Relaxed structures from a DFT study of the 180° domain wall on (010) in polar orthorhombic (Pca21) Hf0.982Si0.018O2

They can include metastable forms and reference structures, such as a clean host or a free molecule. Learned potentials proposed many of the starting structures, and made any amorphous part.

The alloy with the wall at one place (Hf55O112Si), relaxed in r2SCAN+rVV10:
168
Lattice="5.0376 5.2414 0 -5.0376 5.2414 0 0.1577 0.0369 34.9797" pbc="T T T"
O -1.258 1.366 0.231
O -3.776 6.486 0.231
O 1.261 6.486 0.232
O -1.257 6.608 0.231
Hf 0.041 2.797 1.152
Hf -2.478 5.056 1.153
Hf 2.56 5.056 1.152
Hf 0.041 8.038 1.152
O -3.123 3.283 2.113
O 1.915 3.283 2.113
O -0.604 4.57 2.113
O -0.604 9.812 2.113
O -0.593 1.949 2.887
O -3.112 5.905 2.888
O 1.926 5.905 2.888
O -0.593 7.19 2.887
Hf 0.062 0.173 3.839
Hf 0.062 5.415 3.838
Hf -2.457 7.682 3.839
Hf 2.581 7.682 3.839
O -1.202 3.857 4.79
O -3.721 3.998 4.79
O 1.317 3.998 4.79
O -1.202 9.098 4.79
O 1.319 1.378 5.218
O -1.2 6.478 5.218
O 3.838 6.477 5.219
O 1.319 6.62 5.218
Hf 0.062 2.795 6.161
Hf -2.457 5.062 6.16
Hf 2.58 5.062 6.162
Hf 0.062 8.036 6.16
O -3.112 3.288 7.121
O 1.925 3.288 7.121
O -0.593 4.57 7.12
O -0.594 9.81 7.122
O -0.6 1.953 7.896
O -3.119 5.905 7.895
O 1.919 5.905 7.896
O -0.601 7.194 7.896
Hf 0.046 0.178 8.847
Hf 0.044 5.422 8.848
Hf -2.474 7.678 8.848
Hf 2.564 7.68 8.847
O 1.267 3.87 9.78
O -1.252 3.992 9.775
O 3.783 3.988 9.781
O 1.266 9.112 9.777
O 1.295 1.37 10.229
O -1.223 6.493 10.234
O 3.814 6.489 10.23
O 1.296 6.61 10.23
Hf -0.006 2.799 11.15
Hf 2.517 5.061 11.149
Hf -2.522 5.061 11.158
Hf 0.002 8.044 11.154
O -1.875 3.284 12.106
O 3.183 3.304 12.139
O 0.654 4.563 12.121
O 0.646 9.816 12.12
O 0.634 1.94 12.877
O -1.881 5.914 12.884
O 3.149 5.904 12.888
O 0.634 7.188 12.877
Hf -0.051 0.174 13.843
Hf -0.014 5.418 13.837
Hf -2.556 7.686 13.835
Hf 2.493 7.687 13.839
O 1.235 3.837 14.808
O -1.283 4.016 14.776
O 1.22 9.084 14.787
O 3.725 4.03 14.905
O -1.278 1.425 15.205
O -3.807 6.462 15.188
O 1.25 6.461 15.196
O -1.285 6.652 15.214
Hf -2.544 5.078 16.126
Hf 0.002 2.803 16.166
Hf 2.486 5.088 16.244
Hf -0.038 8.046 16.181
O 0.644 4.615 17.113
O 0.699 9.797 17.11
O -1.757 3.403 17.168
O 3.175 3.281 17.419
O -1.96 6.038 17.845
O 3.353 5.996 17.809
O 0.843 7.194 17.754
O 0.871 2.026 17.853
Hf -0.074 5.583 18.734
Si -2.624 7.575 18.687
Hf 0.105 0.211 18.816
Hf 2.596 7.721 18.815
O 1.66 3.615 19.697
O -1.055 4.17 19.824
O -1.28 7.053 19.822
O 1.412 9.063 19.777
O 4.08 4.335 20.029
O -3.636 6.436 20.104
O 1.251 6.415 20.126
O -1.179 1.569 20.15
Hf 0.22 2.812 21.074
Hf 2.624 5.132 21.125
Hf 0.032 8.08 21.106
Hf -2.43 5.062 21.168
O -1.634 3.36 22.129
O 0.847 4.534 22.076
O -4.138 4.525 22.168
O -1.685 8.621 22.168
O -1.586 6.034 22.706
O 0.878 1.912 22.778
O 3.378 5.971 22.811
O 0.873 7.176 22.781
Hf 0.127 0.196 23.807
Hf 0.157 5.443 23.771
Hf -2.384 7.725 23.807
Hf 2.655 7.732 23.773
O 1.393 3.87 24.755
O -1.124 4.07 24.761
O 3.914 4.054 24.788
O 1.395 9.103 24.784
O -1.126 6.661 25.14
O -1.129 1.438 25.165
O -3.648 6.487 25.164
O 1.388 6.485 25.164
Hf 0.129 2.826 26.127
Hf -2.385 5.095 26.13
Hf 2.65 5.107 26.133
Hf 0.132 8.055 26.13
O -1.694 3.339 27.114
O -4.216 4.576 27.119
O 0.821 4.582 27.112
O -1.704 8.574 27.111
O 0.82 1.961 27.833
O -1.692 5.961 27.833
O 3.34 5.958 27.839
O 0.826 7.201 27.838
Hf 0.137 0.201 28.813
Hf 0.137 5.443 28.814
Hf -2.384 7.719 28.812
Hf 2.655 7.72 28.816
O 1.396 3.882 29.773
O -1.123 4.041 29.774
O 3.915 4.04 29.773
O 1.397 9.122 29.776
O -1.127 1.418 30.191
O -3.645 6.504 30.189
O 1.393 6.505 30.191
O -1.126 6.658 30.189
Hf 0.132 2.826 31.141
Hf -2.387 5.097 31.142
Hf 2.651 5.096 31.141
Hf 0.131 8.067 31.141
O -1.728 3.322 32.103
O 0.79 4.602 32.102
O -1.729 8.563 32.102
O 0.789 9.843 32.103
O 0.799 1.984 32.873
O -1.72 5.94 32.874
O 3.317 5.94 32.874
O 0.798 7.226 32.874
Hf 0.151 0.212 33.827
Hf 0.151 5.454 33.827
Hf -2.367 7.713 33.828
Hf 2.67 7.713 33.827
O -1.071 3.904 34.757
O -3.589 4.022 34.757
O 1.448 4.022 34.756
O -1.071 9.145 34.757

The alloy with the wall at one place (Hf55O112Si), relaxed in r2SCAN+rVV10:
168
Lattice="5.0376 5.2414 0 -5.0376 5.2414 0 0.1577 0.0369 34.9797" pbc="T T T"
O -1.173 1.363 0.222
O -3.695 6.481 0.227
O 1.342 6.481 0.227
O -1.173 6.604 0.222
Hf 0.128 2.799 1.142
Hf -2.391 5.057 1.148
Hf 2.647 5.057 1.148
Hf 0.128 8.04 1.142
O -3.036 3.292 2.11
O 2.002 3.292 2.11
O -0.512 4.577 2.108
O -0.512 9.818 2.108
O -0.497 1.958 2.878
O -3.011 5.921 2.88
O 2.027 5.921 2.88
O -0.497 7.2 2.878
Hf 0.169 0.188 3.829
Hf 0.169 5.43 3.829
Hf -2.348 7.702 3.834
Hf 2.69 7.702 3.835
O -1.089 3.874 4.792
O -3.606 4.029 4.791
O 1.432 4.028 4.792
O -1.089 9.116 4.793
O -1.085 1.254 5.21
O -1.085 6.496 5.209
O -3.606 6.652 5.208
O 1.431 6.651 5.208
Hf 0.178 2.822 6.157
Hf -2.343 5.096 6.162
Hf 2.696 5.096 6.162
Hf 0.179 8.064 6.157
O -3.02 3.34 7.142
O 2.017 3.341 7.144
O -0.498 4.589 7.143
O -0.497 9.83 7.143
O -0.489 1.973 7.872
O -3.005 5.968 7.872
O 2.033 5.968 7.873
O -0.489 7.213 7.871
Hf 0.199 0.215 8.843
Hf -2.317 2.495 8.847
Hf 0.2 5.456 8.842
Hf -2.317 7.736 8.848
O -1.055 3.899 9.813
O -3.571 4.066 9.809
O 1.467 4.067 9.815
O -1.056 9.138 9.813
O -1.051 1.282 10.22
O -1.05 6.52 10.218
O -3.571 6.689 10.22
O 1.466 6.686 10.218
Hf 0.212 2.855 11.173
Hf -2.308 5.127 11.18
Hf 2.73 5.131 11.181
Hf 0.213 8.09 11.175
O -2.99 3.369 12.156
O 2.039 3.381 12.176
O -0.469 4.618 12.168
O -0.461 9.861 12.152
O -0.457 2.004 12.884
O -2.981 6.003 12.885
O 2.068 5.991 12.893
O -0.463 7.231 12.883
Hf 0.225 0.249 13.85
Hf -2.281 2.538 13.866
Hf 0.239 5.479 13.872
Hf -2.285 7.758 13.859
O -1.023 3.928 14.837
O -3.532 4.117 14.815
O -1.02 9.168 14.785
O 1.511 4.094 14.899
O -1.02 1.323 15.231
O -1.023 6.549 15.228
O 1.498 6.737 15.216
O -3.538 6.724 15.251
Hf 0.239 8.143 16.149
Hf 0.245 2.864 16.212
Hf 2.789 5.148 16.217
Hf -2.304 5.192 16.228
O -0.43 4.652 17.109
O -0.335 9.943 17.057
O -2.958 3.446 17.165
O 2.263 3.382 17.268
O 1.929 6.04 17.84
O -0.507 2.006 17.877
O -0.592 7.348 17.871
O -2.893 6.217 18.016
Si -2.149 7.842 18.701
Hf 0.049 5.579 18.806
Hf 0.226 0.265 18.864
Hf 2.678 7.695 18.854
O -1.13 9.231 19.594
O 1.601 3.456 19.712
O -1.039 4.079 19.767
O 1.407 9.054 19.769
O -1.332 6.721 20.036
O 3.844 6.498 20.147
O 1.314 6.51 20.209
O -3.819 6.325 20.455
Hf 0.166 2.703 21.118
Hf 2.637 4.964 21.068
Hf -2.394 5.061 21.12
Hf 0.108 8.024 21.139
O 0.82 4.506 22.015
O -1.712 3.252 22.059
O -1.687 8.531 22.094
O 0.829 9.689 22.16
O -1.667 5.914 22.795
O 3.334 5.867 22.791
O 0.809 7.125 22.822
O 0.798 1.936 22.899
Hf 0.138 0.142 23.805
Hf 0.164 5.37 23.777
Hf 2.665 7.649 23.764
Hf -2.367 7.655 23.813
O -1.102 3.979 24.738
O 1.422 3.83 24.75
O 1.423 9.051 24.77
O -1.105 9.217 24.762
O -1.112 1.363 25.162
O -3.613 6.438 25.183
O 1.412 6.43 25.156
O -1.095 6.592 25.155
Hf 0.16 2.765 26.115
Hf -2.35 5.035 26.123
Hf 2.679 5.05 26.129
Hf 0.167 8.001 26.12
O -1.66 3.285 27.102
O -4.187 4.528 27.107
O 0.846 4.531 27.1
O -1.668 8.526 27.1
O 0.854 1.923 27.832
O -1.662 5.909 27.832
O 3.375 5.908 27.837
O 0.866 7.158 27.829
Hf 0.184 0.163 28.805
Hf 0.183 5.404 28.805
Hf -2.339 7.677 28.807
Hf 2.702 7.677 28.812
O 1.45 3.85 29.765
O -1.072 4.003 29.766
O 1.45 9.089 29.767
O -1.072 9.245 29.765
O -1.072 1.385 30.185
O -3.593 6.471 30.183
O 1.444 6.472 30.183
O -1.072 6.626 30.181
Hf 0.19 2.798 31.133
Hf -2.328 5.071 31.138
Hf 2.71 5.07 31.137
Hf 0.189 8.039 31.132
O -1.661 3.302 32.097
O -4.186 4.578 32.095
O 0.852 4.578 32.095
O -1.662 8.543 32.097
O 0.873 1.968 32.866
O -1.65 5.922 32.867
O 3.387 5.922 32.867
O 0.873 7.21 32.866
Hf 0.229 0.202 33.819
Hf 0.229 5.443 33.819
Hf -2.291 7.701 33.825
Hf 2.747 7.7 33.825
O -3.506 4.018 34.748
O 1.532 4.018 34.748
O -0.99 3.897 34.753
O -0.99 9.138 34.753

The alloy with the wall at one place (Hf55O112Si), relaxed in r2SCAN+rVV10:
168
Lattice="5.0376 5.2414 0 -5.0376 5.2414 0 0.1577 0.0369 34.9797" pbc="T T T"
O -1.204 1.368 0.228
O -3.723 6.486 0.229
O 1.315 6.486 0.229
O -1.204 6.61 0.229
Hf 0.102 2.799 1.145
Hf -2.417 5.056 1.146
Hf 2.62 5.056 1.146
Hf 0.102 8.04 1.145
O -3.057 3.285 2.11
O 1.981 3.285 2.11
O -0.538 4.571 2.11
O -0.538 9.812 2.11
O -0.514 1.946 2.88
O -3.033 5.91 2.88
O 2.005 5.91 2.88
O -0.514 7.188 2.88
Hf 0.153 0.172 3.831
Hf 0.153 5.413 3.831
Hf -2.366 7.686 3.832
Hf 2.672 7.686 3.832
O -1.103 3.852 4.792
O -3.622 4.006 4.792
O 1.416 4.006 4.792
O -1.103 9.093 4.793
O -1.1 1.231 5.21
O -1.1 6.473 5.209
O -3.619 6.628 5.209
O 1.418 6.627 5.209
Hf 0.166 2.793 6.157
Hf -2.353 5.066 6.158
Hf 2.684 5.066 6.159
Hf 0.166 8.034 6.158
O -3.027 3.305 7.142
O 2.009 3.306 7.143
O -0.509 4.555 7.142
O -0.509 9.796 7.144
O -0.493 1.933 7.871
O -3.012 5.929 7.871
O 2.027 5.929 7.871
O -0.492 7.173 7.871
Hf -4.838 5.412 8.842
Hf 0.199 5.41 8.842
Hf -2.32 7.691 8.843
Hf 2.718 7.693 8.842
O -1.054 3.847 9.81
O -3.573 4.018 9.809
O 1.467 4.015 9.815
O -1.055 9.087 9.814
O -1.051 1.226 10.216
O -1.05 6.468 10.215
O -3.569 6.639 10.22
O 1.469 6.633 10.216
Hf 0.21 2.796 11.175
Hf -2.303 5.07 11.179
Hf 2.733 5.07 11.171
Hf 0.218 8.033 11.171
O -2.981 3.304 12.15
O 2.033 3.325 12.186
O -0.464 4.557 12.164
O -0.474 9.786 12.167
O -0.452 1.926 12.874
O -2.975 5.937 12.882
O 2.073 5.927 12.885
O -0.45 7.162 12.875
Hf -2.275 2.453 13.857
Hf -4.805 5.413 13.856
Hf 0.271 5.41 13.862
Hf -2.262 7.693 13.853
O -0.989 3.834 14.814
O -3.523 4.028 14.804
O -1.004 9.07 14.837
O 1.545 4.039 14.931
O -1.02 1.218 15.215
O -0.999 6.46 15.204
O -3.521 6.658 15.232
O 1.508 6.671 15.222
Hf -2.253 5.08 16.15
Hf 0.275 2.807 16.201
Hf 0.241 8.045 16.189
Hf 2.796 5.086 16.267
O -0.446 4.561 17.133
O -0.391 9.861 17.136
O -3.028 3.399 17.19
O 2.122 3.286 17.439
O -0.577 1.951 17.782
O 1.949 6.005 17.833
O -2.821 6.039 17.866
O -0.616 7.263 17.877
Si -2.152 7.586 18.704
Hf 0.339 0.334 18.759
Hf 0.165 5.452 18.842
Hf 2.711 7.728 18.839
O -1.369 8.865 19.708
O 1.562 1.81 19.842
O -1.123 3.827 19.789
O -3.692 4.164 19.838
O 1.25 4.335 20.039
O -1.111 6.441 20.148
O -0.969 1.187 20.158
O 1.462 6.803 20.178
Hf 0.263 2.849 21.123
Hf 2.711 5.122 21.141
Hf 0.077 8.055 21.095
Hf -2.306 5.05 21.19
O -3.061 3.33 22.123
O -0.512 9.799 22.071
O 2.024 3.35 22.155
O -0.567 4.547 22.165
O -0.529 1.958 22.834
O -3.105 6.005 22.768
O -0.535 7.178 22.833
O 1.997 5.945 22.86
Hf 0.141 0.211 23.795
Hf 0.167 5.447 23.834
Hf -2.358 7.716 23.831
Hf 2.679 7.72 23.799
O 3.907 4.013 24.742
O 1.39 9.158 24.749
O 1.39 3.9 24.773
O -1.128 4.014 24.77
O 1.418 1.384 25.179
O -1.096 6.518 25.203
O 3.942 6.514 25.202
O 1.423 6.647 25.204
Hf 0.125 2.821 26.129
Hf -2.392 5.087 26.132
Hf 2.649 5.093 26.131
Hf 0.136 8.077 26.127
O -1.735 3.316 27.095
O -4.253 4.6 27.093
O 0.783 4.6 27.094
O -1.731 8.56 27.085
O 0.789 1.979 27.858
O -1.736 5.937 27.865
O 3.303 5.936 27.865
O 0.783 7.226 27.863
Hf 0.137 0.208 28.819
Hf 0.136 5.449 28.815
Hf -2.381 7.714 28.814
Hf 2.653 7.713 28.819
O 1.409 3.89 29.767
O -1.111 4.031 29.768
O 3.927 4.031 29.767
O 1.408 9.133 29.768
O -1.113 1.413 30.196
O -3.632 6.51 30.194
O 1.405 6.509 30.196
O -1.114 6.656 30.195
Hf 0.153 2.827 31.139
Hf -2.366 5.098 31.139
Hf 2.671 5.097 31.139
Hf 0.152 8.067 31.139
O -1.702 3.325 32.099
O -4.221 4.601 32.099
O 0.817 4.601 32.099
O -1.702 8.566 32.099
O 0.835 1.988 32.872
O -1.685 5.938 32.873
O 3.352 5.938 32.872
O 0.834 7.23 32.873
Hf 0.197 0.215 33.825
Hf 0.197 5.456 33.825
Hf -2.322 7.712 33.826
Hf 2.716 7.712 33.825
O -1.018 3.903 34.752
O -3.537 4.025 34.752
O 1.501 4.025 34.752
O -1.018 9.144 34.752
